Relaxed structures from a DFT study of HF adsorbed on Al/Ni-terminated NiAl(110)

They can include metastable forms and reference structures, such as a clean host or a free molecule. Learned potentials proposed many of the starting structures, and made any amorphous part.

A slab (Al32FHNi32), relaxed in rev-vdW-DF2 with the first 32 atoms held:
66
Lattice="9.9787 0 0 -3.3262 9.408 0 0 0 22.5" pbc="T T F"
Ni 0 0 6
Al 2.495 0 6
Ni 4.989 0 6
Al 7.484 0 6
Al -0.832 2.352 6
Ni 1.663 2.352 6
Al 4.158 2.352 6
Ni 6.652 2.352 6
Ni -1.663 4.704 6
Al 0.832 4.704 6
Ni 3.326 4.704 6
Al 5.821 4.704 6
Al -2.495 7.056 6
Ni 0 7.056 6
Al 2.495 7.056 6
Ni 4.989 7.056 6
Al 0.832 1.176 8.037
Ni 3.326 1.176 8.037
Al 5.821 1.176 8.037
Ni 8.316 1.176 8.037
Ni 0 3.528 8.037
Al 2.495 3.528 8.037
Ni 4.989 3.528 8.037
Al 7.484 3.528 8.037
Al -0.832 5.88 8.037
Ni 1.663 5.88 8.037
Al 4.158 5.88 8.037
Ni 6.653 5.88 8.037
Ni -1.663 8.232 8.037
Al 0.832 8.232 8.037
Ni 3.326 8.232 8.037
Al 5.821 8.232 8.037
Ni 0 -0.001 10.028
Ni 4.99 0.001 10.029
Ni 1.664 2.352 10.028
Ni 6.655 2.353 10.027
Ni -1.663 4.701 10.027
Ni 3.333 4.709 10.04
Ni 4.986 7.048 10.04
Ni 0 7.055 10.029
Al 2.495 0 10.059
Al 7.486 0 10.055
Al -0.831 2.351 10.058
Al 4.157 2.352 10.057
Al 0.832 4.703 10.055
Al 5.822 4.703 10.05
Al -2.494 7.056 10.057
Al 2.492 7.058 10.057
Ni 3.327 1.177 11.98
Ni 8.315 1.176 11.979
Ni 0 3.528 11.979
Ni 4.999 3.539 11.971
Ni 1.657 5.881 11.975
Ni 6.645 5.868 11.971
Ni -1.664 8.231 11.981
Ni 3.323 8.237 11.975
Al 0.832 1.176 12.159
Al 5.82 1.182 12.158
Al 2.494 3.527 12.155
Al 7.483 3.529 12.168
Al -0.837 5.879 12.158
Al 4.136 5.896 12.219
Al 0.831 8.232 12.164
Al 5.822 8.233 12.155
H 5.385 5.004 14.166
F 4.663 5.517 14.543

A slab (Al32FHNi32), relaxed in rev-vdW-DF2 with the first 32 atoms held:
66
Lattice="9.9787 0 0 -3.3262 9.408 0 0 0 22.5" pbc="T T F"
Ni 0 0 6
Al 2.495 0 6
Ni 4.989 0 6
Al 7.484 0 6
Al -0.832 2.352 6
Ni 1.663 2.352 6
Al 4.158 2.352 6
Ni 6.652 2.352 6
Ni -1.663 4.704 6
Al 0.832 4.704 6
Ni 3.326 4.704 6
Al 5.821 4.704 6
Al -2.495 7.056 6
Ni 0 7.056 6
Al 2.495 7.056 6
Ni 4.989 7.056 6
Al 0.832 1.176 8.037
Ni 3.326 1.176 8.037
Al 5.821 1.176 8.037
Ni 8.316 1.176 8.037
Ni 0 3.528 8.037
Al 2.495 3.528 8.037
Ni 4.989 3.528 8.037
Al 7.484 3.528 8.037
Al -0.832 5.88 8.037
Ni 1.663 5.88 8.037
Al 4.158 5.88 8.037
Ni 6.653 5.88 8.037
Ni -1.663 8.232 8.037
Al 0.832 8.232 8.037
Ni 3.326 8.232 8.037
Al 5.821 8.232 8.037
Ni 0.001 0.002 10.029
Ni 4.991 0.001 10.03
Al -0.832 2.352 10.049
Ni 1.662 2.35 10.029
Ni 6.654 2.354 10.029
Ni 3.325 4.703 10.03
Ni 8.315 4.702 10.029
Ni 0 7.054 10.03
Ni 4.989 7.058 10.03
Al 7.486 0.002 10.062
Al 4.158 2.352 10.056
Al 0.83 4.702 10.062
Al 5.818 4.706 10.058
Al -2.495 7.056 10.056
Al 2.495 7.056 10.06
Al -0.829 9.406 10.058
Ni 3.332 1.177 11.978
Ni 8.33 1.196 11.984
Ni -0.014 3.508 11.984
Ni 4.984 3.527 11.978
Ni 1.662 5.878 11.981
Ni 6.651 5.886 11.978
Ni -1.662 8.226 11.978
Ni 3.328 8.234 11.981
Al 0.843 1.168 12.16
Al 5.827 1.177 12.165
Al 2.489 3.527 12.164
Al 7.472 3.536 12.16
Al -0.831 5.874 12.165
Al 4.157 5.881 12.163
Al 0.833 8.231 12.163
Al 5.82 8.238 12.164
H 9.146 2.35 14.175
F 9.146 2.35 15.127

A slab (Al32FHNi32), relaxed in rev-vdW-DF2 with the first 32 atoms held:
66
Lattice="9.9787 0 0 -3.3262 9.408 0 0 0 22.5" pbc="T T F"
Ni 0 0 6
Al 2.495 0 6
Ni 4.989 0 6
Al 7.484 0 6
Al -0.832 2.352 6
Ni 1.663 2.352 6
Al 4.158 2.352 6
Ni 6.652 2.352 6
Ni -1.663 4.704 6
Al 0.832 4.704 6
Ni 3.326 4.704 6
Al 5.821 4.704 6
Al -2.495 7.056 6
Ni 0 7.056 6
Al 2.495 7.056 6
Ni 4.989 7.056 6
Al 0.832 1.176 8.037
Ni 3.326 1.176 8.037
Al 5.821 1.176 8.037
Ni 8.316 1.176 8.037
Ni 0 3.528 8.037
Al 2.495 3.528 8.037
Ni 4.989 3.528 8.037
Al 7.484 3.528 8.037
Al -0.832 5.88 8.037
Ni 1.663 5.88 8.037
Al 4.158 5.88 8.037
Ni 6.653 5.88 8.037
Ni -1.663 8.232 8.037
Al 0.832 8.232 8.037
Ni 3.326 8.232 8.037
Al 5.821 8.232 8.037
Ni 4.991 0.002 10.029
Al 7.484 0 10.049
Ni 1.662 2.351 10.03
Ni 6.651 2.35 10.029
Ni -1.663 4.702 10.03
Ni 3.327 4.706 10.03
Ni 0.002 7.057 10.03
Ni 4.991 7.058 10.029
Ni 6.651 9.406 10.029
Al 2.495 0 10.056
Al 9.146 2.35 10.062
Al 4.155 2.354 10.059
Al 0.832 4.704 10.06
Al 5.821 4.704 10.056
Al -2.492 7.054 10.058
Al 2.496 7.058 10.062
Ni 3.321 1.175 11.978
Ni 8.302 1.156 11.984
Ni -0.001 3.526 11.981
Ni 4.988 3.533 11.978
Ni 1.665 5.882 11.981
Ni 6.654 5.874 11.978
Ni -1.657 8.233 11.978
Ni 3.341 8.252 11.983
Al 0.826 1.175 12.165
Al 5.81 1.184 12.161
Al 2.494 3.529 12.163
Al 7.485 3.522 12.164
Al -0.83 5.879 12.163
Al 4.157 5.885 12.165
Al 0.838 8.233 12.164
Al 5.833 8.223 12.16
H 4.18 9.391 14.172
F 4.223 9.361 15.123

A slab (Al32FHNi32), relaxed in rev-vdW-DF2 with the first 32 atoms held:
66
Lattice="9.9787 0 0 -3.3262 9.408 0 0 0 22.5" pbc="T T F"
Ni 0 0 6
Al 2.495 0 6
Ni 4.989 0 6
Al 7.484 0 6
Al -0.832 2.352 6
Ni 1.663 2.352 6
Al 4.158 2.352 6
Ni 6.652 2.352 6
Ni -1.663 4.704 6
Al 0.832 4.704 6
Ni 3.326 4.704 6
Al 5.821 4.704 6
Al -2.495 7.056 6
Ni 0 7.056 6
Al 2.495 7.056 6
Ni 4.989 7.056 6
Al 0.832 1.176 8.037
Ni 3.326 1.176 8.037
Al 5.821 1.176 8.037
Ni 8.316 1.176 8.037
Ni 0 3.528 8.037
Al 2.495 3.528 8.037
Ni 4.989 3.528 8.037
Al 7.484 3.528 8.037
Al -0.832 5.88 8.037
Ni 1.663 5.88 8.037
Al 4.158 5.88 8.037
Ni 6.653 5.88 8.037
Ni -1.663 8.232 8.037
Al 0.832 8.232 8.037
Ni 3.326 8.232 8.037
Al 5.821 8.232 8.037
Ni 4.99 0.002 10.029
Al 7.484 0 10.049
Ni 1.661 2.351 10.03
Ni 6.651 2.35 10.029
Ni -1.663 4.702 10.03
Ni 3.326 4.706 10.029
Ni 0.002 7.057 10.029
Ni 4.991 7.058 10.029
Ni 6.651 9.406 10.029
Al 2.495 0 10.056
Al 9.146 2.35 10.062
Al 4.155 2.354 10.058
Al 0.832 4.704 10.06
Al 5.821 4.704 10.056
Al -2.492 7.054 10.058
Al 2.496 7.058 10.062
Ni 3.32 1.175 11.978
Ni 8.301 1.156 11.984
Ni -0.001 3.526 11.981
Ni 4.988 3.534 11.978
Ni 1.665 5.882 11.98
Ni 6.654 5.874 11.978
Ni -1.657 8.233 11.978
Ni 3.34 8.251 11.983
Al 0.826 1.175 12.164
Al 5.809 1.185 12.16
Al 2.493 3.529 12.163
Al 7.485 3.522 12.164
Al -0.83 5.879 12.163
Al 4.157 5.885 12.164
Al 0.837 8.233 12.165
Al 5.833 8.224 12.16
H 4.145 9.403 14.169
F 7.454 0.001 15.121
